Relaxed structures: amorphous SiO2/HfO2 with an oxide layer of 50% Po and 50% Ra

Each slab has the added oxide between SiO2 below and HfO2 above. Learned potentials melted, quenched and relaxed it. DFT then relaxed only its middle, for up to 12 steps.

A slab (Hf24O108Po4Ra4Si24), relaxed in r2SCAN:
164
Lattice="10.5 0 0 0 10.5 0 0 0 30" pbc="T T F"
O 7.549 8.555 5.315
O 9.002 6.321 5.496
O 10.416 8.448 5.451
O 5.518 10.246 5.659
O 6.22 2.295 5.846
Si 8.935 7.883 5.856
O 3.552 1.296 5.956
O 8.865 1.651 6.039
O 2.024 6.709 6.108
O 2.268 9.375 6.068
O 0.997 1.225 6.185
Si 5.123 1.172 6.336
O 8.237 4.099 6.306
O 0.493 4.634 6.254
Si 1.264 8.144 6.355
Si 6.49 9.203 6.394
Si 9.44 5.14 6.524
Si 2.34 0.419 6.59
Si 7.66 2.62 6.558
Si 10.136 1.412 7.009
Si 1.809 5.321 6.975
O 5.609 8.139 7.249
O 3.163 4.462 7.277
O 7.305 10.165 7.442
O 8.773 8.165 7.464
O 9.89 0.076 7.888
O 0.75 8.021 7.904
O 5.156 1.197 7.974
O 10.246 2.674 8.038
O 9.471 5.821 8.002
O 2.434 0.303 8.2
O 7.465 2.416 8.162
Si 8.641 9.618 8.166
O 1.423 5.681 8.528
O 5.323 3.706 8.674
Si 4.047 4.688 8.669
O 4.529 6.225 8.68
Si 0.167 6.698 8.7
Si 5.025 7.752 8.725
Si 6.013 2.256 8.871
O 3.753 8.69 9.141
Si 2.779 9.929 9.544
O 8.357 9.236 9.644
Si 10.369 2.838 9.677
O 1.444 2.676 10.04
O 6.068 7.754 9.96
O 3.398 4.423 10.116
O 0.028 7.183 10.225
O 1.387 9.45 10.208
O 9.901 4.285 10.307
O 6.18 1.828 10.382
O 9.553 1.758 10.631
O 3.554 0.344 10.655
Si 2.382 3.572 11.024
Si 0.622 8.405 11.207
Si 8.186 8.957 11.175
Po 6.166 6.237 11.496
O 7.159 10.132 11.635
O 9.7 9.095 11.732
Si 6.529 1.107 11.765
O 1.478 4.607 11.877
Si 10.351 4.668 11.871
O 7.671 7.605 11.924
O 3.21 2.588 11.996
Si 3.608 1.008 12.14
Si 9.312 1.949 12.252
O 1.555 8.007 12.42
O 7.668 1.981 12.532
O 9.684 5.923 12.543
O 5.193 1.029 12.649
O 4.721 6.836 12.615
O 9.854 3.374 12.752
O 9.915 0.835 13.238
O 2.786 0.315 13.3
O 6.819 5.629 13.572
Hf 8.537 6.776 13.969
Po 8.46 10.104 14.149
Po 2.18 9.033 14.354
O 9.669 8.534 14.473
O 4.09 8.433 14.601
O 6.953 8.065 14.749
Hf 5.322 6.756 14.77
O 9.075 5.896 15.558
O 3.586 5.995 15.647
O 8.36 0.599 15.798
Ra 7.714 3.539 15.761
O 1.37 7.532 15.938
Ra 5.476 10.332 16.047
O 2.67 10.181 16.187
O 6.161 5.911 16.448
Si 2.426 6.487 16.663
O 5.574 2.249 16.848
Ra 2.874 2.732 16.895
Po 9.536 7.796 16.929
O 1.644 5.19 17.261
O 0.055 9.492 17.612
O 2.9 7.455 17.924
Hf 1.973 9.398 17.896
O 7.229 3.923 18.348
O 8.015 8.215 18.294
Hf 6.057 5.651 18.434
O 7.223 0.499 18.457
O 4.624 4.206 18.545
O 10.26 6.813 18.533
O 4.799 0.202 18.69
O 2.12 0.711 18.795
Hf 6.105 2.141 18.826
O 5.334 7.582 18.763
O 9.885 3.618 19.057
Hf 0.819 5.051 19.159
Hf 6.45 9.28 19.265
O 2.021 3.413 19.434
Ra 9.613 0.735 19.531
O 7.56 5.983 19.836
O 2.538 9.025 19.904
Hf 3.746 7.426 20.106
Hf 3.541 0.301 20.196
Hf 8.382 4.171 20.178
O 2.413 5.857 20.189
Hf 3.634 4.123 20.278
Hf 9.026 7.588 20.251
O 7.455 2.441 20.377
O 4.61 2.198 20.487
O 4.954 5.719 20.672
O 10.064 5.663 20.743
O 7.626 9.007 20.707
O 10.329 8.972 20.718
O 4.902 9.209 20.749
O 8.996 0.435 22.343
O 8.993 3.943 22.343
O 8.993 7.436 22.343
O 3.746 0.437 22.351
O 3.741 3.94 22.353
O 3.742 7.437 22.353
O 1.023 0.432 22.542
O 6.27 0.434 22.544
O 1.02 3.931 22.545
O 6.267 3.936 22.548
O 1.021 7.431 22.547
O 6.269 7.434 22.549
Hf 5.158 2.184 22.837
Hf 10.411 2.181 22.827
Hf 5.155 5.685 22.838
Hf 10.407 5.682 22.83
Hf 5.159 9.185 22.836
Hf 10.41 9.181 22.828
Hf 2.493 0.431 23.934
Hf 7.747 0.433 23.929
Hf 2.491 3.93 23.937
Hf 7.745 3.935 23.931
Hf 2.493 7.431 23.937
Hf 7.746 7.433 23.932
O 3.788 2.184 24.308
O 9.04 2.187 24.297
O 3.786 5.685 24.311
O 9.039 5.687 24.304
O 3.788 9.183 24.308
O 9.041 9.183 24.299
O 1.346 2.179 24.358
O 6.601 2.184 24.358
O 1.345 5.679 24.36
O 6.599 5.684 24.361
O 1.346 9.183 24.359
O 6.6 9.186 24.359

A slab (Hf24O108Po4Ra4Si24), relaxed in r2SCAN:
164
Lattice="10.5 0 0 0 10.5 0 0 0 30" pbc="T T F"
O 5.884 4.93 5.477
O 6.747 2.186 5.563
O 7.482 9.965 5.629
O 4.007 6.961 5.762
O 6.456 7.503 5.775
O 4.28 2.982 5.926
O 2.395 1.121 6.045
O 2.08 8.963 5.97
Si 5.82 3.424 6.133
O 1.711 3.65 6.129
O 1.597 6.34 6.099
Si 5.43 6.338 6.205
Si 7.099 0.85 6.43
Si 7.484 8.54 6.441
O 9.919 5.189 6.549
Si 2.645 7.499 6.451
O 8.898 7.745 6.488
Si 2.865 2.581 6.566
Si 1.023 4.974 6.74
Si 1.762 10.338 6.8
O 0.201 0.15 7.129
O 5.765 0.5 7.329
O 8.332 1.097 7.45
Si 9.241 6.435 7.378
O 6.34 3.605 7.674
O 5.428 6.012 7.82
O 7.07 8.876 7.989
O 7.943 5.783 8.069
O 2.886 7.628 8.056
O 3.097 2.569 8.165
O 2.472 10.2 8.244
Si 9.657 0.679 8.26
O 1.308 4.886 8.342
Si 6.574 5.019 8.457
O 10.321 6.966 8.499
Si 6.027 9.979 8.58
Si 3.154 8.936 8.978
O 10.076 2.051 9.054
Si 2.52 3.895 9.06
O 4.735 9.194 9.108
O 9.45 9.889 9.238
O 3.697 4.732 9.637
O 6.59 0.344 9.847
O 9.283 4.621 10.001
Si 10.061 6.101 10.028
O 6.607 5.02 10.066
O 1.683 3.204 10.293
Si 0.438 2.187 10.418
O 7.475 2.757 10.509
O 2.59 8.966 10.486
O 1.142 0.752 10.742
O 8.76 6.894 10.678
Si 7.887 4.284 10.808
Si 9.17 9.746 10.822
Si 7.297 1.266 11.003
O 0.786 5.936 11.064
O 8.831 0.762 11.259
Si 2.422 10.441 11.289
O 3.796 0.72 11.399
Ra 3.619 6.448 11.364
O 7.819 9.025 11.388
O 10.408 9.009 11.561
O 10.178 2.826 11.737
Si 7.886 7.479 11.882
O 6.315 7.122 12.24
O 6.5 1.195 12.422
O 7.867 4.64 12.382
Po 0.905 3.986 12.818
O 2.094 9.852 12.781
Po 5.154 10.169 12.762
Si 0.601 9.279 13.005
O 8.609 7.219 13.316
O 10.147 10.422 13.69
O 4.303 7.828 13.787
O 1.146 2.258 13.938
Si 5.886 7.537 13.859
O 0.589 8.097 14.058
O 10.184 4.774 14.152
O 6.68 8.932 14.178
Hf 8.198 5.279 14.257
O 4.557 0.454 14.424
Si 10.486 1.269 14.603
O 6.328 6.254 14.751
O 9.17 2.08 14.897
Hf 9.245 8.407 15.004
O 7.465 4.187 15.725
Ra 6.811 1.332 15.777
O 8.829 6.661 15.899
O 0.723 0.698 15.967
Ra 3.191 9.195 16.035
O 8.628 9.933 16.047
O 0.093 8.373 16.648
O 4.538 4.487 16.703
Ra 10.134 3.555 16.92
Hf 6.331 5.529 16.88
O 5.785 7.386 17.4
Po 10.247 10.225 17.611
O 2.277 2.973 17.811
Hf 9.522 7.026 17.933
O 8.074 5.532 18.067
O 0.531 5.711 18.194
O 1.848 10.235 18.209
O 5.506 10.402 18.237
Po 3.757 4.242 18.543
O 8.086 8.477 18.613
O 7.721 1.616 18.723
O 5.875 4.748 18.822
O 0.05 1.751 18.964
Hf 5.854 8.532 19.024
O 3.846 8.309 19.181
O 0.092 8.492 19.188
Hf 1.981 1.695 19.41
O 4.189 2.323 19.367
Hf 5.975 1.269 19.636
Hf 2.065 8.715 19.86
O 9.352 3.94 19.957
Hf 7.546 5.114 19.986
Hf 0.477 5.199 20.142
O 9.323 6.509 20.135
Hf 8.957 1.919 20.301
O 1.595 3.449 20.504
O 6.836 7.06 20.517
Hf 8.831 8.589 20.477
O 9.286 10.467 20.535
O 7.021 3.136 20.64
O 1.63 6.832 20.62
O 6.617 10.136 20.573
O 1.95 0.013 20.672
O 0.107 1.636 22.232
O 5.358 1.633 22.234
O 0.103 5.123 22.242
O 5.354 5.123 22.236
O 0.106 8.622 22.232
O 5.357 8.623 22.23
O 2.632 1.626 22.423
O 7.882 1.63 22.43
O 2.628 5.122 22.436
O 7.879 5.126 22.439
O 2.628 8.62 22.421
O 7.879 8.628 22.427
Hf 1.512 3.373 22.722
Hf 6.764 3.377 22.724
Hf 1.511 6.87 22.721
Hf 6.764 6.876 22.719
Hf 1.516 10.374 22.709
Hf 6.766 10.378 22.718
Hf 4.098 1.623 23.814
Hf 9.351 1.627 23.817
Hf 4.099 5.121 23.819
Hf 9.347 5.125 23.826
Hf 4.096 8.621 23.809
Hf 9.348 8.626 23.814
O 0.14 3.373 24.196
O 2.948 3.369 24.248
O 5.388 3.375 24.193
O 0.138 6.878 24.193
O 2.949 6.876 24.245
O 5.387 6.875 24.186
O 8.198 6.881 24.247
O 0.139 10.378 24.177
O 2.949 10.371 24.234
O 5.387 10.374 24.181
O 8.2 10.377 24.245
O 8.2 3.376 24.253

A slab (Hf24O108Po4Ra4Si24), relaxed in r2SCAN:
164
Lattice="10.5 0 0 0 10.5 0 0 0 30" pbc="T T F"
O 0.84 8.941 5.294
O 9.098 7.178 5.537
O 5.346 7.885 5.613
O 3.725 9.862 5.558
O 6.382 10.398 5.748
O 8.989 4.465 5.799
O 1.665 0.791 5.861
O 8.192 1.866 5.954
O 2.261 3.598 6.026
O 4.191 5.452 5.99
O 6.791 5.821 6.014
Si 2.143 9.735 5.999
Si 9.937 8.491 6.073
Si 5.168 9.394 6.181
O 8.937 9.77 6.163
Si 8.383 5.905 6.283
Si 5.375 6.476 6.412
Si 7.77 0.373 6.462
Si 1.586 2.216 6.623
Si 9.028 3.075 6.651
O 0.037 2.566 6.829
Si 2.922 4.879 6.817
O 1.899 6.135 7.056
O 2.336 8.826 7.36
O 10.449 7.977 7.528
Si 1.474 7.513 7.836
O 5.347 9.317 7.81
O 8.534 5.994 7.909
O 2.355 1.893 8.01
O 5.153 6.781 8.009
O 7.542 0.557 8.058
O 8.458 3.424 8.149
O 3.437 4.273 8.248
Si 5.214 8.133 8.924
Si 8.52 4.809 9.019
Si 2.932 2.97 9.063
O 1.736 7.098 9.37
Si 7.873 0.803 9.617
O 3.808 8.513 9.69
O 4.288 2.363 9.789
O 9.5 0.778 9.853
O 7.027 2.14 10.048
O 9.818 4.746 10.001
O 7.284 5.178 10.007
O 1.052 9.405 9.956
O 6.316 7.976 10.057
O 1.95 3.46 10.25
Si 2.28 8.34 10.295
Si 0.182 0.031 10.742
O 7.308 10.21 10.656
Si 5.581 2.38 10.794
O 1.411 1.053 11.018
Si 6.518 8.982 11.339
O 5.72 3.867 11.482
Si 1.59 2.539 11.592
Si 9.983 4.545 11.617
Si 7.005 4.851 11.573
O 2.37 8.053 11.839
O 5.479 1.371 12.01
O 0.092 3.052 12.011
Ra 3.333 5.487 12.139
O 5.148 9.212 12.14
O 8.423 4.311 12.184
O 10.063 10.071 12.153
O 7.54 8.252 12.344
O 0.329 5.606 12.42
O 2.763 2.598 12.648
O 6.476 5.962 12.631
Po 3.825 0.239 12.718
Po 8.721 1.058 13.391
Si 7.175 7.192 13.526
Ra 0.525 8.08 13.708
O 2.484 9.902 14.178
O 8.536 6.919 14.316
O 7.586 10.162 14.261
O 4.71 0.497 14.492
O 7.459 2.36 14.52
O 3.533 6.378 14.49
O 5.969 7.634 14.588
O 10 1.199 14.906
Ra 9.315 4.373 15.027
Si 4.588 7.135 15.347
Hf 6.497 0.897 15.446
Hf 3.012 10.3 16.016
O 2.824 1.728 16.342
O 3.795 8.267 16.282
O 1.022 9.95 16.522
O 5.477 3.628 16.613
O 7.571 5.31 16.555
O 5.132 6.305 16.707
O 7.916 0.395 16.885
Ra 7.867 7.975 16.851
O 5.233 0.291 16.996
O 0.094 3.12 17.048
Po 10.052 0.836 17.145
Si 6.149 5 17.167
Hf 3.757 3.041 17.464
O 3.151 4.883 17.846
O 1.315 6.659 18.041
Hf 3.258 6.92 17.96
O 9.263 6.653 18.712
O 2.477 8.882 18.673
Hf 6.196 0.606 18.754
O 7.437 2.185 18.784
O 6.149 5.262 18.789
O 4.821 2.195 18.898
Po 0.643 3.763 18.866
O 6.899 9.222 18.992
O 9.742 9.515 19.019
O 2.314 2.518 19.073
Hf 0.472 7.915 19.351
O 10.16 2.027 19.46
O 4.196 7.098 19.778
O 4.743 0.133 20.256
Hf 8.401 2.514 20.394
O 9.609 4.262 20.371
Hf 8.538 5.964 20.408
Hf 8.245 9.141 20.403
Hf 3.616 1.932 20.496
Hf 5.235 5.476 20.548
Hf 3.279 9.166 20.453
O 4.089 3.962 20.77
O 7.582 0.563 20.88
O 7.016 7.312 20.942
O 9.647 7.601 20.927
O 1.786 7.801 20.942
O 2.247 0.422 20.953
O 7.09 4.228 20.981
O 3.202 2.271 22.597
O 8.451 2.282 22.588
O 3.204 5.777 22.595
O 8.454 5.768 22.588
O 3.2 9.273 22.596
O 8.449 9.27 22.588
O 0.677 2.275 22.783
O 5.925 2.275 22.783
O 0.68 5.776 22.788
O 5.927 5.773 22.781
O 0.674 9.275 22.782
O 5.923 9.275 22.784
Hf 1.794 0.524 23.079
Hf 7.04 0.525 23.071
Hf 1.796 4.024 23.079
Hf 7.048 4.024 23.074
Hf 1.796 7.525 23.081
Hf 7.043 7.524 23.071
Hf 4.462 2.272 24.179
Hf 9.709 2.274 24.172
Hf 4.464 5.772 24.177
Hf 9.709 5.772 24.174
Hf 4.459 9.273 24.18
Hf 9.707 9.273 24.172
O 8.417 0.525 24.537
O 3.173 4.026 24.549
O 8.42 4.026 24.549
O 8.418 7.521 24.54
O 0.357 0.524 24.601
O 3.168 0.523 24.55
O 5.61 0.524 24.603
O 0.362 4.022 24.603
O 5.615 4.023 24.601
O 0.359 7.525 24.604
O 3.17 7.526 24.552
O 5.613 7.523 24.6

A slab (Hf24O108Po4Ra4Si24), relaxed in r2SCAN:
164
Lattice="10.5 0 0 0 10.5 0 0 0 30" pbc="T T F"
O 9.739 0.756 5.252
O 1.187 9.284 5.382
O 9.006 8.667 5.58
O 8.738 3.546 5.679
O 8.251 6.157 5.664
Si 10.173 9.781 5.838
O 2.245 6.961 6.039
O 3.973 8.956 5.981
O 6.047 0.08 6.097
Si 9.345 2.083 6.163
O 5.645 2.652 6.189
O 3.972 4.904 6.188
O 6.487 8.022 6.25
Si 2.411 8.58 6.254
Si 8.047 7.609 6.377
Si 8.325 4.835 6.601
O 3.032 2.526 6.707
Si 5.438 9.182 6.657
O 0.265 2.458 6.829
Si 4.377 3.445 6.82
Si 6.451 1.424 6.901
O 8.058 1.578 7.023
Si 2.793 5.747 6.967
O 1.712 4.614 7.439
O 6.914 4.845 7.448
Si 1.647 2.975 7.461
O 10.213 9.863 7.46
O 9.506 5.06 7.713
O 2.159 9.079 7.79
O 8.411 7.379 7.986
O 3.34 6.514 8.28
O 5.422 9.258 8.3
O 5.941 1.275 8.434
O 4.755 3.789 8.381
O 0.404 7.352 8.383
Si 0.667 8.96 8.403
Si 9.608 6.411 8.612
Si 6.05 4.673 8.829
O 1.731 2.239 8.891
Si 5.849 10.449 9.352
O 5.577 6.056 9.515
O 7.046 3.888 9.817
Si 3.982 6.445 9.766
O 0.377 9.372 9.911
O 9.324 6.149 10.148
O 3.976 7.968 10.318
O 7.198 10.378 10.302
O 4.657 0.008 10.432
Si 1.517 2.374 10.502
O 3.448 5.507 10.937
O 0.696 3.631 11.105
O 0.724 1.077 11.159
O 2.98 2.532 11.23
Si 3.895 9.305 11.179
Si 0.859 9.958 11.312
Si 7.144 3.709 11.404
O 2.44 9.822 11.487
O 7.227 2.16 11.742
Si 9.023 5.978 11.709
Si 7.539 0.557 11.767
O 8.577 4.392 11.917
O 5.971 4.462 12.17
O 7.727 6.824 12.171
O 9.025 0.426 12.351
O 10.36 6.339 12.523
O 0.334 9 12.527
Po 2.644 4.029 12.563
Po 5.704 6.443 12.607
O 4.51 8.974 12.635
O 6.585 10.46 12.922
Po 9.856 2.644 13.056
Si 0.63 7.554 13.354
O 1.27 2.813 13.716
O 4.072 3.115 13.669
O 2.096 7.214 13.779
Si 5.579 9.508 13.752
O 6.378 8.086 14.023
O 5.387 5.761 14.478
O 10.199 7.826 14.701
Po 8.823 9.294 14.652
Ra 2.514 0.55 14.849
O 9.156 3.117 14.816
O 5.007 10.144 15.05
Hf 4.719 3.746 15.465
O 8.069 5.726 15.588
O 9.988 0.012 15.729
Hf 6.657 6.934 15.829
O 3.102 4.579 16.142
O 7.791 8.637 16.22
O 6.495 3.458 16.272
O 3.908 2.188 16.468
Hf 8.456 4.031 16.646
Ra 2.518 7.085 16.587
O 2.413 9.767 16.991
O 5.402 6.539 17.224
O 10.05 4.846 17.536
Ra 6.075 0.889 17.551
O 8.781 2.186 17.592
Hf 9.929 0.604 17.652
O 1.2 1.722 17.661
Hf 2.684 3.273 17.766
O 1.999 5.019 18.506
O 7.698 5.142 18.535
Hf 2.498 0.108 18.724
O 4.5 4.12 18.662
O 8.313 10.201 18.707
O 4.328 9.726 18.861
O 0.563 9.933 18.96
Hf 5.812 5.681 19.099
O 3.173 1.981 19.349
Hf 9.608 5.691 19.276
O 3.757 6.765 19.658
O 6.293 7.567 19.815
O 9.264 7.63 19.769
Si 2.447 5.779 19.855
O 6.014 2.003 20.034
O 1.128 6.768 19.992
Hf 7.807 8.985 20.249
Hf 4.542 8.602 20.418
Ra 8.55 2.235 20.471
Hf 4.568 3.11 20.484
Hf 0.536 8.653 20.523
O 2.485 9.475 20.699
O 5.829 4.737 20.888
O 9.55 4.679 20.862
O 2.729 4.679 20.974
O 6.084 9.821 20.983
O 9.493 9.885 21.052
O 0.765 3.358 22.607
O 4.29 3.359 22.609
O 7.778 3.356 22.613
O 0.78 8.609 22.605
O 4.3 8.61 22.602
O 7.79 8.607 22.607
O 0.781 0.636 22.798
O 4.285 0.638 22.796
O 7.784 0.638 22.805
O 0.782 5.884 22.805
O 4.288 5.885 22.806
O 7.784 5.887 22.811
Hf 2.533 4.778 23.09
Hf 6.036 4.772 23.098
Hf 9.53 4.771 23.096
Hf 2.534 10.027 23.082
Hf 6.036 10.023 23.086
Hf 9.532 10.022 23.088
Hf 0.777 2.109 24.19
Hf 4.282 2.108 24.191
Hf 7.78 2.109 24.198
Hf 0.786 7.361 24.191
Hf 4.291 7.363 24.19
Hf 7.788 7.363 24.197
O 2.531 0.968 24.608
O 6.027 0.963 24.613
O 9.533 0.963 24.616
O 2.524 3.408 24.557
O 6.03 3.406 24.575
O 9.523 3.406 24.573
O 2.537 6.221 24.614
O 6.035 6.217 24.622
O 9.539 6.216 24.619
O 2.541 8.661 24.554
O 6.041 8.659 24.566
O 9.537 8.658 24.568

A slab (Hf24O108Po4Ra4Si24), relaxed in r2SCAN:
164
Lattice="10.5 0 0 0 10.5 0 0 0 30" pbc="T T F"
O 0.157 7.94 5.439
O 8.508 2.124 5.472
O 2.84 7.321 5.522
O 8 7.351 5.483
O 0.565 1.267 5.626
O 2.162 9.77 5.636
O 5.884 2.443 5.711
O 5.411 6.386 5.687
O 3.276 1.653 5.843
O 7.429 4.682 5.84
O 9.048 9.944 5.838
Si 1.643 8.293 6.019
Si 9.534 1 6.105
Si 7.337 3.072 6.145
Si 9.2 8.319 6.089
Si 6.974 6.236 6.158
Si 1.981 0.748 6.252
Si 3.934 6.487 6.381
O 3.195 5.057 6.606
Si 4.66 1.943 6.661
O 4.979 0.571 7.477
O 1.437 8.235 7.616
O 9.583 1.3 7.708
O 9.196 7.953 7.692
O 7.467 2.858 7.753
O 4.41 3.12 7.75
O 7.012 6.582 7.76
O 4.149 7.168 7.823
O 1.915 0.639 7.897
Si 3.121 4.091 7.894
O 1.792 3.168 8.026
O 7.395 0.229 8.323
Si 8.22 1.629 8.511
Si 5.835 0.018 8.73
Si 8.152 7.243 8.72
Si 1.863 1.843 8.989
O 5.381 8.986 9.049
O 3.51 4.87 9.247
Si 1.502 7.882 9.196
O 8.946 5.882 9.263
Si 4.439 7.702 9.292
O 1.07 6.293 9.383
O 2.971 8.125 9.838
O 3.227 1.988 9.862
O 7.644 8.146 9.91
O 0.616 1.751 10.006
O 8.326 2.341 9.972
O 6.176 4.099 9.965
Si 10.307 5.608 10.076
O 5.725 0.75 10.213
O 0.474 8.602 10.193
Si 4.782 4.89 10.257
O 5.056 6.525 10.287
O 0.175 4.205 10.673
Si 7.292 3.275 10.856
Si 3.471 2.521 11.39
Si 0.427 2.677 11.356
O 4.197 4.014 11.526
O 9.833 6.535 11.492
Si 7.563 8.57 11.481
O 8.01 4.525 11.651
Si 10.4 8.29 11.68
Si 5.863 0.79 11.934
O 6.731 2.236 11.944
O 9.033 9.095 11.859
O 6.46 9.632 11.869
O 1.971 2.717 11.96
O 4.264 1.347 12.184
O 7.363 7.123 12.287
Si 8.418 5.894 12.368
O 9.973 2.351 12.547
O 0.8 8.393 12.938
O 6.04 0.82 13.655
O 9.018 5.732 13.832
Po 1.213 5.754 13.999
O 2.292 4.162 14.341
Ra 2.121 1.589 14.539
Po 8.716 0.553 14.593
O 8.499 9.148 14.663
O 2.567 6.935 14.761
Ra 4.738 5.138 14.977
O 6.821 3.51 15.067
Ra 5.786 8.826 15.238
Hf 5.844 1.904 15.425
O 4.122 2.748 15.564
Po 8.603 4.496 15.602
O 10.319 0.591 15.83
Ra 0.536 8.489 15.807
O 3.824 10.386 15.773
O 0.08 5.692 15.861
O 7.333 0.644 16.128
O 7.309 5.917 16.139
O 5.83 2.07 17.651
O 8.868 4.598 17.726
Po 3.61 0.46 17.794
O 1.725 1.978 17.816
O 1.754 9.877 17.76
O 2.011 4.707 17.932
O 5.291 4.734 17.865
O 1.904 7.179 17.946
O 5.355 7.213 17.885
O 5.628 9.916 17.851
O 8.939 9.869 17.935
O 8.919 1.949 17.989
O 9.033 7.116 17.987
Hf 0.108 0.688 18.197
Hf 0.24 5.83 18.22
Hf 7.102 5.91 18.218
Hf 7.29 0.608 18.308
Hf 3.638 5.871 18.441
Hf 1.967 3.201 19.415
Hf 5.39 3.22 19.374
Hf 5.482 8.553 19.449
Hf 8.911 3.277 19.472
Hf 1.865 8.538 19.472
Hf 8.953 8.528 19.469
O 3.659 9.574 19.466
O 0.139 4.39 19.615
O 7.169 4.408 19.597
O 0.188 9.667 19.71
O 3.69 4.431 19.809
O 7.203 9.649 19.795
O 0.178 1.874 19.916
O 7.139 1.883 19.923
O 3.713 1.954 19.851
O 0.223 7.083 19.898
O 7.159 7.136 19.86
O 3.672 7.15 19.957
O 1.932 3.03 21.582
O 5.429 3.036 21.579
O 8.93 3.03 21.577
O 1.932 8.278 21.581
O 5.43 8.285 21.577
O 8.927 8.281 21.578
O 1.929 0.501 21.773
O 5.429 0.508 21.771
O 8.93 0.504 21.773
O 1.929 5.75 21.775
O 5.429 5.758 21.778
O 8.93 5.753 21.768
Hf 0.181 1.617 22.063
Hf 3.679 1.621 22.063
Hf 7.18 1.622 22.06
Hf 0.18 6.867 22.06
Hf 3.678 6.87 22.065
Hf 7.18 6.872 22.061
Hf 1.929 4.281 23.166
Hf 5.429 4.285 23.166
Hf 8.929 4.284 23.16
Hf 1.929 9.531 23.165
Hf 5.429 9.535 23.161
Hf 8.928 9.532 23.163
O 0.179 2.987 23.534
O 3.68 2.989 23.538
O 7.18 2.99 23.534
O 0.178 8.237 23.532
O 3.681 8.239 23.538
O 7.18 8.24 23.536
O 0.179 0.179 23.592
O 3.679 0.181 23.589
O 7.178 0.182 23.586
O 0.177 5.43 23.589
O 3.677 5.43 23.593
O 7.182 5.432 23.588

A slab (Hf24O108Po4Ra4Si24), relaxed in r2SCAN:
164
Lattice="10.5 0 0 0 10.5 0 0 0 30" pbc="T T F"
O 2.934 7.616 5.171
O 2.021 5.082 5.325
O 2.283 10.496 5.539
O 10.009 3.853 5.69
O 4.697 5.555 5.729
O 1.854 2.555 5.945
O 7.084 4.106 5.946
Si 3.159 6.142 5.855
Si 1.091 3.98 6.123
Si 2.674 8.983 6.053
O 6.705 0.15 6.304
Si 2.622 1.268 6.523
O 4.266 1.364 6.511
Si 8.585 3.684 6.536
O 9.384 10.019 6.5
Si 6.032 5.204 6.619
O 4.204 9.258 6.63
Si 5.177 0.056 6.91
O 8.49 2.088 6.88
O 6.965 6.523 6.873
O 1.292 8.655 6.885
Si 8.154 0.487 7.031
O 9.471 7.399 7.103
Si 10.236 8.835 7.296
O 2.877 6.383 7.442
O 1.141 4.42 7.689
O 8.774 4.814 7.717
Si 8.352 6.4 7.735
O 2.164 1.002 8.083
O 5.543 4.683 8.093
Si 2.068 5.465 8.506
O 5.476 10.496 8.473
O 8.065 0.122 8.609
O 10.206 9.215 8.876
O 5.669 2.383 9.121
O 1.002 6.411 9.242
O 7.936 6.791 9.243
Si 6.065 3.898 9.437
O 3.091 4.816 9.562
Si 5.197 0.98 9.723
Si 2.115 1.137 9.721
Si 9.008 9.954 9.742
O 7.637 3.844 9.907
O 1.271 2.475 10.039
Po 9.868 3.434 10.071
O 3.661 1.138 10.193
O 5.698 7.987 10.27
Si 7.26 7.595 10.487
O 1.452 10.384 10.54
O 3.033 8.392 10.622
O 9.405 0.683 10.738
O 5.302 4.549 10.7
O 8.174 8.922 10.651
Si 0.738 6.332 10.838
O 6.048 0.523 11.017
O 9.943 5.309 10.978
Si 3.598 5.044 11.138
O 0.495 7.876 11.293
Si 4.433 7.924 11.309
Si 1.721 9.016 11.372
O 1.937 5.605 11.61
O 4.243 6.412 11.794
O 7.352 6.752 11.871
O 9.903 2.857 12.007
O 3.489 3.819 12.23
Si 9.352 1.294 12.295
Po 7.315 4.784 12.373
Si 6.364 0.993 12.537
O 7.796 1.732 12.559
O 4.598 8.909 12.553
O 5.303 2.092 13.013
O 1.824 9.213 12.978
Si 4.537 3.457 13.441
O 10.061 0.539 13.461
O 5.684 4.651 13.563
O 6.475 10.264 13.572
O 8.382 5.147 13.999
Si 5.178 9.361 13.996
Ra 1.319 4.266 14.078
Po 0.311 8.701 14.336
O 3.763 3.444 14.801
O 5.584 8.042 14.82
O 4.179 10.308 14.825
O 1.275 7.042 14.977
Po 4.344 6.579 15.686
O 1.067 9.762 15.813
Hf 8.258 5.557 15.965
O 10.144 4.739 16.06
O 9.296 7.264 16.234
O 6.066 5.949 16.37
Hf 3.026 10.177 16.42
Ra 10.241 1.822 16.803
O 2.378 5.183 16.819
Ra 5.64 2.549 16.942
O 3.564 8.069 16.855
O 2.553 1.454 16.987
Hf 0.579 6.284 16.981
O 7.777 4.226 17.293
O 7.622 0.919 17.463
O 4.094 10.301 18.103
Ra 7.859 8.665 18.185
O 9.86 5.842 18.598
O 1.631 6.878 18.662
O 9.768 0.096 18.814
O 1.463 2.981 18.776
Hf 2.839 4.724 18.797
O 4.175 6.248 18.998
Hf 3.289 8.334 19.026
Hf 2.938 1.322 19.121
O 9.305 2.926 19.092
O 4.031 3.196 19.225
O 7.056 6.357 19.25
O 1.906 9.859 19.174
Hf 8.004 1.289 19.35
Hf 8.208 4.682 19.271
O 6.486 2.572 19.444
O 5.108 8.619 19.914
O 10.064 8.209 20.288
Hf 0.521 6.528 20.439
O 7.245 10.237 20.405
Hf 0.343 3.05 20.47
Hf 5.544 6.695 20.496
Hf 0.19 10.091 20.503
O 1.885 4.787 20.573
O 1.631 1.352 20.736
O 4.239 1.021 20.776
O 2.58 7.769 20.835
O 9.731 4.825 20.904
O 9.529 1.356 21.048
O 7.213 4.246 21.008
Hf 5.479 3.133 21.238
O 4.612 5.206 21.604
Hf 5.562 10.091 21.597
O 7.044 6.635 22.013
O 6.425 1.65 22.143
O 5.019 7.981 22.307
O 1.492 9.79 22.306
O 1.127 3.146 22.431
O 1.346 6.405 22.446
O 9.503 9.765 22.43
Hf 2.703 1.153 22.568
Hf 8.309 1.011 22.72
O 3.752 2.972 22.721
Hf 2.646 4.766 22.745
Hf 8.342 4.833 22.686
O 9.389 6.623 22.684
Hf 2.934 8.19 22.755
O 8.998 2.929 22.925
O 3.93 10.114 22.992
Hf 8.005 8.133 23.091
O 7.002 9.927 23.089
O 6.433 4.346 23.465
Hf 5.56 6.21 23.544
O 3.564 6.357 23.806
Hf 0.31 9.863 24.019
Hf 0.134 2.978 24.125
Hf 0.249 6.516 24.144
O 1.522 1.195 24.231
O 9.518 1.013 24.413
O 1.603 8.241 24.385
O 1.515 4.621 24.454
O 9.539 4.804 24.466
O 6.835 7.337 24.496
O 9.576 8.274 24.569
